Relaxed structures: Pm-3m NbO(100) on Fm-3m NiSi2(110)

6 cells of NbO(100) on 5 of NiSi2(110), with [012] along [1-11]; the film is strained by +1.0% and −4.8% in the plane and +1.0% along its normal. The learned potential PET-MAD placed the film on the substrate, for up to three pairs of terminations. DFT then relaxed up to 6 Å on each side of the interface, with the rest of the substrate held and the rest of the film rigid, and the same atoms of each slab alone.

The strained slab of Pm-3m NbO(100) alone (54 Nb and 54 O atoms), relaxed in r2SCAN+rVV10:
108
Lattice="-7.6007 5.3745 0 -3.8004 -10.7491 0 0 0 25.6" pbc="T T F"
O -4.762 -6.269 7.198
O -10.462 -4.477 7.16
O -6.664 -2.683 7.176
O -2.862 -0.894 7.198
O -8.562 0.897 7.159
O -4.764 2.691 7.177
Nb -6.665 -7.165 7.807
Nb -9.515 -6.266 7.849
Nb -2.857 -5.371 7.806
Nb -8.565 -3.582 7.805
Nb -4.766 -1.791 7.808
Nb -7.615 -0.891 7.849
Nb -0.957 0.003 7.806
Nb -6.665 1.793 7.804
Nb -3.808 -8.065 7.851
Nb -5.716 -4.474 7.852
Nb -1.908 -2.691 7.851
Nb -3.816 0.901 7.852
Nb -9.512 -1.789 9.75
Nb -7.612 3.586 9.75
Nb -5.712 -8.955 9.754
Nb -7.616 -5.372 9.751
Nb -3.812 -3.58 9.754
Nb -5.716 0.003 9.751
O -3.816 -8.054 9.929
O -6.66 -7.162 9.926
O -9.512 -6.27 9.931
O -2.872 -5.376 9.927
O -5.711 -4.48 9.928
O -8.56 -3.579 9.929
O -1.916 -2.679 9.93
O -4.759 -1.787 9.926
O -7.612 -0.896 9.931
O -0.971 -0.002 9.927
O -3.811 0.895 9.928
O -6.66 1.796 9.929
Nb -6.662 -7.165 12.034
O -4.763 -6.268 11.973
Nb -2.863 -5.373 12.034
O -10.464 -4.476 11.968
Nb -8.563 -3.58 12.034
O -6.663 -2.685 11.97
Nb -4.762 -1.79 12.034
O -2.863 -0.893 11.973
Nb -0.963 0.002 12.034
O -8.563 0.898 11.967
Nb -6.663 1.794 12.034
O -4.763 2.69 11.97
Nb -3.814 -8.06 12.063
Nb -9.514 -6.268 12.062
Nb -5.713 -4.477 12.063
Nb -1.914 -2.685 12.062
Nb -7.614 -0.894 12.062
Nb -3.813 0.898 12.063
Nb -5.712 -8.956 14.086
Nb -7.612 -5.373 14.086
Nb -3.812 -3.581 14.086
Nb -9.512 -1.79 14.086
Nb -5.712 0.002 14.086
Nb -7.612 3.585 14.086
O -3.814 -8.058 14.157
O -6.665 -7.164 14.164
O -9.515 -6.266 14.157
O -2.865 -5.372 14.164
O -5.714 -4.475 14.157
O -8.565 -3.581 14.164
O -1.914 -2.683 14.157
O -4.765 -1.789 14.164
O -7.614 -0.892 14.157
O -0.964 0.002 14.164
O -3.814 0.9 14.157
O -6.665 1.794 14.164
O -4.76 -6.267 16.174
O -10.461 -4.475 16.174
O -6.66 -2.684 16.174
O -2.86 -0.892 16.174
O -8.56 0.899 16.174
O -4.76 2.691 16.174
Nb -3.813 -8.059 16.383
Nb -6.655 -7.17 16.362
Nb -9.513 -6.267 16.383
Nb -2.855 -5.378 16.362
Nb -5.713 -4.476 16.383
Nb -8.556 -3.587 16.362
Nb -1.913 -2.684 16.383
Nb -4.755 -1.795 16.362
Nb -7.613 -0.893 16.383
Nb -0.955 -0.004 16.362
Nb -3.813 0.899 16.383
Nb -6.655 1.788 16.362
Nb -5.707 -8.949 18.283
Nb -7.607 -5.366 18.283
Nb -3.807 -3.574 18.283
Nb -9.507 -1.783 18.283
Nb -5.707 0.009 18.283
Nb -7.607 3.592 18.283
O -3.813 -8.057 18.401
O -6.662 -7.162 18.424
O -9.513 -6.266 18.401
O -2.861 -5.371 18.424
O -5.713 -4.474 18.401
O -8.562 -3.579 18.424
O -1.913 -2.683 18.401
O -4.762 -1.788 18.424
O -7.613 -0.891 18.401
O -0.961 0.004 18.424
O -3.813 0.9 18.401
O -6.662 1.795 18.424
